Relaxed point defects in TaVO5 (Pnma)

Each is one defect in a periodic cell, named by the atoms that it adds and removes. Nearby atoms may have rearranged, and its site needn't be the most stable one. Unless it was free, the lattice is the bulk crystal's, which may come from another functional.

V in place of one O atom (O79Ta16V17, charge +1, atomic moments summing to 1.8 μB), loosely relaxed in r2SCAN:
112
Lattice="0 11.0999 6.9745 0 11.0999 -6.9745 -11.8946 0 6.9745" pbc="T T T"
O -0.744 12.306 -4.527
O -3.489 12.487 -3.789
V -1.846 6.906 -3.252
V -1.871 12.441 -3.19
O -1.517 5.466 -2.383
O -1.531 16.623 -2.36
O -1.473 8.257 -2.294
O -1.538 13.856 -2.334
O -1.661 11.075 -2.224
O -4.944 9.68 -1.297
O -4.982 15.285 -1.294
Ta -0.69 4.19 -1.085
Ta -0.692 9.685 -1.051
O -7.291 11.101 -1.124
Ta -0.711 15.268 -1.052
V -7.71 12.481 -0.222
O -2.387 4.133 -0.105
O -2.409 9.631 -0.061
O -2.433 15.217 -0.114
O -0.004 5.598 -0.047
O -0.019 11.086 0.044
O -0.016 13.853 0.005
O 0.001 16.636 0.021
O -0.097 19.367 -0.027
O -0.036 22.144 0.02
V -4.095 4.215 0.205
V -4.109 9.718 0.21
V -4.13 15.269 0.19
O -9.408 12.191 0.551
O -4.508 11.166 1.036
O -4.479 16.699 1.033
O -4.567 2.863 1.104
O -4.474 5.63 1.054
O -4.583 8.381 1.136
Ta -11.293 12.421 1.078
O -4.635 13.897 1.074
O -6.934 6.886 1.24
O -4.37 19.524 1.203
O -7.013 12.344 1.504
O -10.349 8.47 2.149
O -0.939 6.851 2.232
O -0.876 12.531 2.279
Ta -5.24 18.067 2.325
O -0.861 18.052 2.318
Ta -5.271 1.395 2.372
Ta -5.324 6.947 2.389
V -8.758 12.045 2.429
Ta -5.195 12.483 2.405
O -10.142 13.472 2.631
V -10.094 9.775 3.248
V -10.048 4.171 3.282
O -3.572 6.966 3.302
O -3.473 12.585 3.293
V -10.038 15.122 3.314
O -5.979 16.622 3.341
O -3.517 18.018 3.283
O -5.948 5.505 3.447
O -6.137 8.317 3.449
O -8.345 10.376 3.391
O -5.765 11.07 3.549
O -5.989 13.84 3.51
O -5.982 19.358 3.498
O -5.966 2.709 3.558
O -8.372 4.125 3.687
V -1.884 6.889 3.67
V -1.797 12.484 3.72
O -8.4 15.297 3.723
O -1.452 8.299 4.527
O -1.469 11.041 4.531
Ta -6.647 4.148 4.605
Ta -6.707 9.761 4.553
Ta -6.564 15.304 4.574
Ta -6.594 20.799 4.58
O -10.965 4.16 4.74
O -11.095 9.908 4.665
O -1.39 13.79 4.726
O -11.012 15.19 4.716
O -7.777 8.439 5.655
O -4.942 15.328 5.663
O -7.377 5.669 5.781
O -5.191 9.564 5.769
Ta -0.726 9.63 5.82
O -7.426 11.173 5.839
O -7.356 16.69 5.81
O -7.385 13.941 5.88
O -7.398 19.464 5.901
O -7.434 2.917 6.027
V -7.815 7.04 6.665
O -2.488 9.748 6.661
V -7.801 18.045 6.735
V -7.787 12.551 6.763
O -11.783 8.326 7.002
O -11.776 2.834 7.103
V -4.145 9.744 7.145
O -9.477 12.54 7.123
O -9.501 17.999 7.052
O -9.423 6.842 7.256
O -4.507 11.191 7.945
O -6.762 7.172 8.021
Ta -11.176 6.908 8.117
Ta -11.185 12.48 8.073
Ta -11.162 18.06 8.091
O -6.907 12.515 8.238
O -10.51 5.263 9.24
O -10.402 11.04 9.324
O -10.408 13.884 9.355
O -10.378 16.696 9.37
O -10.409 8.21 9.46
V -10.035 9.678 10.271
O -5.896 11.04 10.388
O -8.362 9.716 10.666
O -10.951 9.731 11.729

V in place of one O atom (O79Ta16V17, charge +3, atomic moments summing to 3.4 μB), loosely relaxed in r2SCAN:
112
Lattice="0 11.0999 6.9745 0 11.0999 -6.9745 -11.8946 0 6.9745" pbc="T T T"
O -0.738 12.363 -4.609
O -3.484 12.471 -3.763
V -1.852 12.4 -3.228
O -1.57 5.465 -2.459
O -1.58 16.55 -2.393
O -1.474 8.251 -2.289
O -1.596 11.011 -2.315
O -1.503 13.778 -2.325
O -4.973 9.717 -1.293
Ta -0.742 4.287 -1.162
O -5.065 15.232 -1.241
O -7.24 11.224 -1.142
Ta -0.725 15.217 -1.079
Ta -0.739 9.668 -0.988
V -7.767 12.491 -0.212
O -2.446 15.184 -0.161
O -2.41 4.147 -0.143
O -0.044 5.645 -0.073
O -2.456 9.681 -0.057
O -0.031 16.671 -0.079
O -0.07 11.127 0.019
V -4.102 4.233 0.222
V -4.158 9.783 0.213
V -4.131 15.287 0.19
O -9.382 12.079 0.565
O -4.448 5.67 1.049
O -4.543 11.248 1.017
Ta -11.321 12.556 1.014
O -4.434 16.756 0.986
O -4.549 2.898 1.158
O -6.907 6.884 1.214
O -4.615 8.449 1.152
O -4.595 13.966 1.164
O -4.421 19.564 1.199
O -7.005 12.47 1.417
O -0.91 6.852 2.301
O -10.291 8.234 2.338
O -0.897 12.531 2.28
Ta -5.26 18.045 2.294
O -0.891 18.063 2.274
Ta -5.274 1.413 2.383
Ta -5.299 6.987 2.371
V -8.596 12.024 2.434
Ta -5.108 12.535 2.46
O -10.078 13.36 2.59
O -3.565 7.004 3.301
V -10.036 15.068 3.28
O -5.955 16.59 3.309
O -3.537 18.077 3.254
O -5.927 5.509 3.432
O -8.39 10.376 3.376
O -3.469 12.574 3.383
O -6.137 8.315 3.458
V -10.003 9.471 3.468
O -5.821 11.074 3.464
O -6.034 13.816 3.537
O -6.009 19.335 3.501
O -5.99 2.703 3.577
O -8.381 4.152 3.666
V -1.886 6.874 3.718
V -1.754 12.465 3.748
O -8.414 15.289 3.694
V -1.87 18.049 3.675
O -1.433 11.006 4.524
Ta -6.594 20.775 4.534
Ta -6.656 4.201 4.554
Ta -6.624 9.768 4.595
Ta -6.581 15.321 4.592
O -10.98 4.191 4.727
O -1.438 8.232 4.658
O -11.021 15.129 4.666
O -11.034 9.764 4.813
O -1.345 13.761 4.752
O -7.761 8.452 5.641
O -5.112 9.614 5.729
O -4.988 15.321 5.694
O -7.363 16.773 5.731
O -7.41 5.653 5.782
O -7.399 11.206 5.79
Ta -0.689 9.637 5.858
O -7.445 13.985 5.896
O -7.419 19.557 5.947
O -7.571 2.859 5.984
V -7.836 7.045 6.651
O -2.438 9.767 6.738
V -7.793 18.092 6.723
V -7.788 12.562 6.754
O -0.007 11.148 6.939
O -11.875 13.892 7.022
O -11.768 2.934 7.07
O -11.856 8.34 7.104
O -9.469 12.493 7.143
O -9.486 18.012 7.064
O -11.891 19.465 7.053
O -9.447 6.87 7.227
V -4.106 9.778 7.169
O -4.479 11.224 7.95
O -6.784 7.156 8.013
Ta -11.187 6.897 8.145
Ta -11.179 12.464 8.084
Ta -11.172 17.993 8.052
O -6.879 12.522 8.21
O -10.524 5.185 9.191
O -10.467 10.968 9.303
O -10.447 16.576 9.286
O -10.392 13.784 9.422
O -10.352 8.147 9.486
V -10.063 15.226 10.249
V -10.039 9.642 10.272
O -5.894 11.032 10.371
O -8.366 9.764 10.684
O -10.944 9.689 11.733

V in place of one O atom (O79Ta16V17, charge +5, atomic moments summing to 1.8 μB), loosely relaxed in r2SCAN:
112
Lattice="0 11.0999 6.9745 0 11.0999 -6.9745 -11.8946 0 6.9745" pbc="T T T"
O -0.747 12.502 -4.613
O -3.458 12.503 -3.716
V -1.816 12.412 -3.209
O -1.597 5.471 -2.496
O -1.486 10.95 -2.425
O -1.585 16.497 -2.415
O -1.538 8.238 -2.256
O -1.465 13.721 -2.205
O -4.999 9.691 -1.27
O -5.095 15.192 -1.261
Ta -0.758 4.293 -1.196
O -7.262 11.241 -1.149
Ta -0.777 9.67 -0.994
Ta -0.722 15.225 -1.038
O -2.421 4.133 -0.181
V -7.819 12.499 -0.238
O -2.461 15.26 -0.154
O -0.078 5.665 -0.094
O -2.442 9.771 -0.066
O -0.017 11.165 -0.106
O -0.038 16.771 -0.096
V -4.097 4.256 0.229
V -4.167 9.803 0.222
V -4.158 15.307 0.156
O -9.414 12.08 0.556
O -4.546 16.773 0.913
O -4.608 11.25 1.026
Ta -11.344 12.601 0.991
O -4.381 5.686 1.1
O -4.541 2.914 1.152
O -6.821 6.936 1.191
O -4.542 8.473 1.189
O -4.578 13.976 1.164
O -4.424 19.591 1.202
O -7.054 12.539 1.405
O -0.908 6.876 2.325
O -0.919 12.431 2.266
Ta -5.301 18.064 2.252
O -0.86 18.133 2.316
Ta -5.222 1.401 2.367
Ta -5.25 6.999 2.394
V -8.593 12.091 2.413
Ta -5.095 12.599 2.446
O -10.036 13.353 2.584
O -10.063 7.984 2.8
O -3.582 18.055 3.184
O -8.732 10.424 3.272
V -10.047 15.089 3.292
O -6.032 16.633 3.274
O -5.93 5.529 3.438
O -3.541 7.038 3.369
O -5.996 11.13 3.417
O -3.497 12.493 3.403
O -6.058 19.36 3.435
O -5.85 22.144 3.406
O -6.005 2.71 3.52
O -6.097 8.335 3.49
O -6.006 13.867 3.529
O -8.394 4.151 3.637
O -8.435 15.302 3.715
V -1.91 18.063 3.665
V -1.865 6.861 3.771
V -1.754 12.406 3.759
V -9.56 9.018 3.993
Ta -6.667 4.177 4.494
Ta -6.602 20.785 4.512
Ta -6.544 9.819 4.599
O -1.423 10.968 4.561
Ta -6.59 15.359 4.606
O -10.985 4.212 4.719
O -1.331 13.739 4.713
O -11.037 15.144 4.671
O -1.355 8.149 4.779
O -10.912 9.535 4.819
O -8.166 8.475 5.185
O -7.457 5.695 5.73
O -5.103 9.629 5.747
O -5.014 15.401 5.71
O -7.501 11.104 5.779
O -7.416 13.918 5.849
O -7.421 16.761 5.763
Ta -0.606 9.61 5.903
O -7.432 19.556 5.912
O -7.607 2.853 5.952
V -7.917 7.09 6.521
V -7.783 12.523 6.742
V -7.773 18.117 6.745
O -2.392 9.696 6.758
O -0.047 11.207 6.924
O -11.751 2.98 7.041
O -11.868 8.366 7.121
O -11.86 13.964 7.113
O -9.462 6.867 7.161
V -4.039 9.786 7.189
O -9.445 12.533 7.196
O -9.442 18.091 7.219
O -11.745 19.58 7.215
O -6.804 7.329 7.801
O -4.355 11.247 7.965
Ta -11.191 12.441 8.088
O -6.806 12.446 8.148
Ta -11.162 17.969 8.096
Ta -11.243 6.893 8.152
O -10.522 5.188 9.176
O -10.501 10.9 9.246
O -10.508 16.458 9.221
O -10.301 8.109 9.465
O -10.411 13.677 9.506
V -10.029 9.614 10.243
V -10.084 15.164 10.243
O -8.363 9.81 10.658
O -10.925 9.66 11.723

V in place of one O atom (O79Ta16V17, charge +7), loosely relaxed in r2SCAN:
112
Lattice="0 11.0999 6.9745 0 11.0999 -6.9745 -11.8946 0 6.9745" pbc="T T T"
O -3.184 12.426 -3.954
O -5.77 11.04 -3.541
V -1.823 6.966 -3.268
V -1.617 12.272 -3.316
O -1.453 5.469 -2.489
O -1.254 13.687 -2.495
O -1.571 16.478 -2.391
O -1.467 8.281 -2.253
O -1.632 10.993 -2.274
O -7.386 11.175 -1.252
O -5.017 9.762 -1.243
O -5.101 15.23 -1.187
Ta -0.744 4.263 -1.142
Ta -0.737 15.141 -1.097
Ta -0.76 9.645 -0.899
V -7.929 12.473 -0.402
O -2.462 4.344 -0.203
O -2.485 14.984 -0.24
O -2.465 9.729 -0.017
O -0.038 11.106 0.047
O -9.636 12.384 -0.015
O -0.046 16.599 -0.018
V -4.128 4.206 0.196
V -4.173 9.72 0.221
V -4.149 15.196 0.21
O -0.197 2.904 0.325
Ta -11.351 12.426 0.762
O -4.686 5.597 1
O -4.536 8.316 1.035
O -4.33 16.637 1.046
O -4.373 2.828 1.142
O -4.501 19.415 1.124
O -4.644 11.102 1.238
O -6.976 7.13 1.333
O -7.245 12.378 1.3
O -4.769 13.912 1.273
O -10.667 8.966 2.235
O -0.875 6.74 2.254
O -0.975 12.548 2.303
O -0.879 18.182 2.277
Ta -5.126 1.388 2.36
Ta -5.29 6.971 2.377
Ta -5.112 12.455 2.434
Ta -5.218 17.932 2.367
O -11.846 11.735 2.594
O -9.352 13.585 2.711
V -7.974 12.498 2.886
O -9.049 11.051 3.129
O -3.529 6.874 3.198
V -10.663 10.287 3.198
V -10.084 4.191 3.308
O -3.49 18.052 3.282
O -5.921 8.477 3.439
O -6.434 11.241 3.419
O -6.697 13.665 3.424
V -9.912 15.256 3.371
O -5.838 16.434 3.4
O -5.825 2.732 3.526
O -5.974 5.589 3.475
O -3.646 12.523 3.518
O -5.97 19.265 3.512
O -8.372 4.099 3.627
V -1.866 6.758 3.641
V -1.834 12.433 3.771
O -8.433 15.802 3.911
O -1.517 10.931 4.444
Ta -6.647 4.163 4.489
O -1.465 8.178 4.532
Ta -6.589 20.758 4.453
O -10.988 15.147 4.675
O -10.957 4.074 4.79
Ta -6.476 9.708 4.762
O -11.071 9.859 4.754
O -1.382 13.682 4.814
Ta -6.66 15.412 4.789
O -7.474 8.396 5.731
Ta -0.723 9.497 5.717
O -4.9 9.808 5.668
O -5 15.069 5.663
O -7.438 5.558 5.793
O -7.493 11.144 5.789
O -7.49 2.805 5.872
O -7.536 13.926 5.878
O -7.435 19.562 5.915
O -7.2 16.775 5.984
V -7.759 6.935 6.698
O -2.373 9.566 6.803
O -0.253 11.168 6.763
V -7.777 12.502 6.807
V -7.8 18.191 6.829
O -11.852 5.588 6.89
O -11.875 19.394 6.941
O -11.872 13.824 6.971
O -11.841 8.31 7.083
O -9.395 6.903 7.206
V -4.016 9.672 7.228
O -9.482 18.095 7.215
O -9.417 12.458 7.316
Ta -11.253 17.944 8.029
Ta -11.134 6.869 8.113
O -6.768 6.897 8.096
O -4.33 11.098 8.053
Ta -11.199 12.465 8.152
O -6.698 12.473 8.155
O -10.461 5.222 9.178
O -10.513 11.009 9.381
O -10.493 13.931 9.364
O -10.385 8.174 9.46
O -10.46 16.754 9.452
V -10.029 9.641 10.263
O -8.318 9.739 10.569
O -10.905 9.67 11.745

V in place of one O atom (O79Ta16V17, charge +2, atomic moments summing to 4.4 μB), loosely relaxed in r2SCAN:
112
Lattice="0 11.0999 6.9745 0 11.0999 -6.9745 -11.8946 0 6.9745" pbc="T T T"
O -0.678 12.341 -4.598
O -3.442 12.482 -3.789
V -1.81 12.38 -3.237
O -1.578 5.428 -2.473
O -1.592 10.966 -2.352
O -1.625 16.508 -2.398
O -1.482 8.205 -2.252
O -1.453 13.731 -2.296
O -4.986 9.675 -1.296
O -5.05 15.318 -1.256
Ta -0.73 4.252 -1.169
O -7.283 11.167 -1.189
Ta -0.729 15.227 -1.059
Ta -0.726 9.655 -1
V -7.764 12.516 -0.281
O -2.393 4.138 -0.134
O -0.043 5.636 -0.098
O -2.468 9.693 -0.069
O -2.453 15.159 -0.145
O -0.072 16.703 -0.089
O -0.092 11.149 -0.013
V -4.088 4.255 0.223
V -4.167 9.786 0.208
V -4.139 15.336 0.189
O -9.387 12.039 0.672
O -4.431 5.707 1.029
O -4.571 11.283 0.96
Ta -11.279 12.534 0.993
O -4.402 16.811 0.976
O -4.55 2.939 1.177
O -6.914 6.914 1.212
O -4.622 8.486 1.19
O -4.668 14.031 1.16
O -4.456 19.612 1.224
O -7.054 12.484 1.464
O -0.924 6.801 2.306
O -10.218 8.147 2.338
O -0.883 12.514 2.288
Ta -5.274 18.08 2.31
O -0.876 18.071 2.292
Ta -5.247 1.428 2.393
Ta -5.321 6.975 2.385
Ta -5.164 12.547 2.403
V -8.576 12.064 2.499
O -10.063 13.385 2.646
O -3.571 7.011 3.308
O -3.483 12.587 3.302
V -10.03 15.083 3.306
O -5.933 16.572 3.291
O -3.535 18.085 3.251
O -5.934 5.501 3.411
O -8.383 10.411 3.438
O -5.796 11.059 3.436
O -6.156 8.306 3.486
O -6.031 19.322 3.52
O -5.965 2.703 3.603
O -8.379 4.165 3.631
V -9.886 9.285 3.594
O -6.049 13.793 3.573
V -1.898 6.847 3.721
V -1.79 12.448 3.729
O -8.406 15.325 3.718
V -1.872 18.026 3.682
O -1.496 10.977 4.504
Ta -6.617 20.814 4.546
Ta -6.678 4.185 4.584
Ta -6.633 9.794 4.576
Ta -6.566 15.326 4.588
O -10.987 4.179 4.694
O -1.417 8.193 4.67
O -11.023 15.168 4.686
O -1.37 13.729 4.759
O -11.025 9.686 4.86
O -7.417 5.741 5.717
O -7.798 8.523 5.666
O -5.116 9.624 5.731
O -4.968 15.323 5.694
O -7.323 16.788 5.732
Ta -0.702 9.635 5.846
O -7.328 11.267 5.801
O -7.452 14.029 5.934
O -7.46 19.548 5.922
O -7.545 2.971 5.989
V -7.849 7.086 6.643
O -2.446 9.747 6.738
V -7.802 18.093 6.715
V -7.769 12.591 6.777
O -0.034 11.17 6.899
O -11.713 2.927 7.049
O -9.499 17.972 7.027
O -9.46 12.47 7.139
O -11.85 13.921 7.054
O -11.879 19.491 7.063
O -9.461 6.883 7.218
O -11.891 8.341 7.156
V -4.118 9.8 7.164
O -4.471 11.268 7.915
O -6.79 7.154 8.005
Ta -11.201 6.877 8.142
Ta -11.178 12.451 8.071
Ta -11.162 18.013 8.057
O -6.871 12.559 8.242
O -10.524 5.173 9.186
O -10.475 16.498 9.217
O -10.484 10.914 9.254
O -10.356 13.714 9.444
O -10.367 8.102 9.509
V -10.06 15.192 10.219
V -10.049 9.616 10.254
O -5.862 11.024 10.353
O -8.371 9.745 10.63
O -10.957 9.703 11.715

V in place of one O atom (O79Ta16V17, charge +4, atomic moments summing to 2.7 μB), loosely relaxed in r2SCAN:
112
Lattice="0 11.0999 6.9745 0 11.0999 -6.9745 -11.8946 0 6.9745" pbc="T T T"
O -0.713 12.476 -4.616
O -3.435 12.506 -3.735
V -1.786 12.417 -3.221
O -1.597 5.467 -2.487
O -1.47 10.957 -2.421
O -1.593 16.508 -2.4
O -1.535 8.237 -2.249
O -1.436 13.73 -2.222
O -4.985 9.662 -1.28
O -5.045 15.251 -1.292
Ta -0.751 4.271 -1.197
O -7.286 11.167 -1.192
Ta -0.771 9.67 -0.993
Ta -0.711 15.248 -1.025
V -7.777 12.523 -0.306
O -2.414 4.124 -0.177
O -0.089 5.657 -0.097
O -2.439 9.763 -0.068
O -0.012 11.163 -0.104
O -2.452 15.264 -0.14
O -0.043 16.778 -0.074
V -4.093 4.253 0.223
V -4.166 9.778 0.219
V -4.152 15.332 0.151
O -9.401 12.084 0.649
O -4.543 16.785 0.928
O -4.616 11.226 1.018
Ta -11.288 12.594 0.983
O -4.537 2.906 1.136
O -4.387 5.675 1.105
O -4.605 13.981 1.127
O -6.833 6.931 1.2
O -4.541 8.449 1.185
O -4.419 19.593 1.2
O -7.075 12.508 1.433
O -0.925 6.865 2.322
O -0.929 12.424 2.257
Ta -5.311 18.09 2.274
O -0.856 18.135 2.328
Ta -5.204 1.402 2.371
Ta -5.271 6.971 2.413
Ta -5.152 12.601 2.389
V -8.594 12.105 2.464
O -10.071 13.398 2.64
O -10.074 7.98 2.776
O -3.577 18.061 3.193
O -8.687 10.373 3.319
O -3.524 12.487 3.346
V -10.048 15.105 3.311
O -6.031 16.639 3.282
O -3.551 7.039 3.378
O -6.001 11.14 3.439
O -6.053 19.369 3.446
O -5.832 22.136 3.388
O -5.985 2.711 3.518
O -5.946 5.534 3.456
O -6.108 8.342 3.48
O -6.003 13.876 3.522
O -8.389 4.165 3.611
V -1.794 12.409 3.735
O -8.428 15.32 3.719
V -1.909 18.059 3.675
V -1.875 6.866 3.774
V -9.554 8.999 3.996
Ta -6.683 4.141 4.533
Ta -6.616 20.824 4.539
Ta -6.564 9.818 4.59
O -1.447 10.983 4.559
Ta -6.588 15.355 4.597
O -10.985 4.225 4.707
O -1.363 13.749 4.684
O -11.025 15.189 4.703
O -1.36 8.162 4.765
O -10.91 9.528 4.819
O -8.175 8.461 5.201
O -7.449 5.729 5.721
O -5.119 9.616 5.745
O -5.005 15.399 5.704
O -7.498 11.094 5.807
O -7.409 13.905 5.843
O -7.417 16.734 5.784
Ta -0.61 9.632 5.897
O -7.426 19.516 5.89
O -7.552 2.97 5.957
V -7.921 7.094 6.54
O -2.399 9.7 6.745
V -7.774 18.1 6.745
V -7.779 12.522 6.753
O -0.036 11.199 6.925
O -11.721 2.963 7.012
O -11.87 8.362 7.123
O -11.86 13.965 7.117
O -9.473 6.857 7.166
V -4.048 9.785 7.177
O -9.447 12.538 7.199
O -9.45 18.089 7.205
O -11.762 19.577 7.204
O -6.809 7.334 7.821
O -4.365 11.247 7.945
Ta -11.193 12.446 8.09
Ta -11.152 17.996 8.112
Ta -11.252 6.879 8.154
O -6.807 12.461 8.16
O -10.537 5.192 9.181
O -10.503 10.892 9.235
O -10.51 16.447 9.203
O -10.321 8.097 9.465
O -10.41 13.666 9.515
V -10.033 9.607 10.234
V -10.078 15.164 10.234
O -8.366 9.778 10.622
O -10.931 9.664 11.715

V in place of one O atom (O79Ta16V17, charge +6, atomic moments summing to 0.9 μB), loosely relaxed in r2SCAN:
112
Lattice="0 11.0999 6.9745 0 11.0999 -6.9745 -11.8946 0 6.9745" pbc="T T T"
O -3.199 12.394 -4
V -1.83 6.955 -3.263
V -1.645 12.248 -3.311
O -1.465 5.475 -2.463
O -1.335 13.674 -2.482
O -1.446 8.272 -2.259
O -1.683 10.976 -2.257
O -1.543 16.562 -2.342
O -4.966 9.701 -1.285
O -7.274 11.18 -1.244
O -5.066 15.287 -1.199
Ta -0.734 4.272 -1.117
Ta -0.725 15.143 -1.135
Ta -0.765 9.64 -0.888
V -7.831 12.482 -0.378
O -2.463 4.271 -0.201
O -9.555 12.418 -0.158
O -2.467 14.999 -0.248
O -0.017 5.634 -0.059
O -0.022 0.06 -0.013
O -2.46 9.681 0.008
O -0.082 11.128 0.053
V -4.14 4.197 0.173
V -4.171 9.71 0.207
V -4.127 15.218 0.206
O -0.105 2.909 0.319
Ta -11.126 12.549 0.896
O -4.609 5.605 0.999
O -4.428 2.835 1.126
O -4.563 8.335 1.057
O -4.302 16.656 1.057
O -4.478 19.436 1.128
O -4.63 11.125 1.161
O -4.756 13.927 1.247
O -6.924 7.019 1.276
O -7.188 12.351 1.294
O -0.85 6.849 2.33
O -10.72 8.923 2.288
O -0.974 12.524 2.337
O -0.896 18.123 2.27
Ta -5.145 1.385 2.356
Ta -5.257 6.956 2.387
Ta -5.163 12.451 2.381
O -9.687 13.496 2.394
Ta -5.22 17.952 2.358
O -11.888 11.724 2.653
V -8.02 12.459 2.925
O -9.13 11.041 3.138
O -3.511 6.951 3.242
V -10.734 10.269 3.217
V -10.001 15.117 3.235
V -10.076 4.185 3.324
O -3.506 18.053 3.306
O -5.972 8.425 3.435
O -6.422 11.187 3.384
O -6.685 13.646 3.396
O -5.89 16.444 3.361
O -5.757 22.118 3.414
O -5.818 2.717 3.542
O -5.937 5.555 3.458
O -3.674 12.498 3.472
O -5.991 19.265 3.499
O -8.366 4.087 3.645
V -1.842 6.874 3.725
V -1.871 12.457 3.792
O -8.49 15.543 3.807
Ta -6.633 4.156 4.507
Ta -6.582 20.768 4.472
O -1.454 8.274 4.633
O -1.51 11.022 4.585
O -11.052 15.047 4.579
Ta -6.454 9.706 4.742
Ta -6.693 15.369 4.711
O -10.958 4.092 4.807
O -11.081 9.858 4.795
O -1.435 13.748 4.783
O -4.853 9.762 5.624
O -5.042 15.102 5.647
O -7.489 8.418 5.732
O -7.442 5.588 5.763
Ta -0.649 9.627 5.849
O -7.462 11.131 5.794
O -7.391 2.832 5.908
O -7.537 13.896 5.88
O -7.323 16.743 5.865
O -7.419 19.542 5.919
V -7.77 6.955 6.685
V -7.792 12.485 6.809
V -7.797 18.152 6.802
O -2.334 9.665 6.894
O -11.889 16.584 6.938
O -11.874 13.844 6.978
O -11.863 19.393 6.972
O -11.826 8.336 7.111
O -9.403 6.909 7.218
V -4.005 9.69 7.214
O -9.469 18.107 7.246
O -9.445 12.445 7.294
O -4.405 11.116 7.992
Ta -11.248 17.928 8.034
O -6.753 6.917 8.065
Ta -11.135 6.885 8.152
Ta -11.221 12.475 8.151
O -6.745 12.478 8.183
O -10.502 5.222 9.152
O -10.502 11.01 9.362
O -10.496 13.928 9.378
O -10.348 8.186 9.483
O -10.445 16.745 9.465
V -10.022 9.665 10.276
O -8.317 9.77 10.594
O -10.901 9.716 11.759
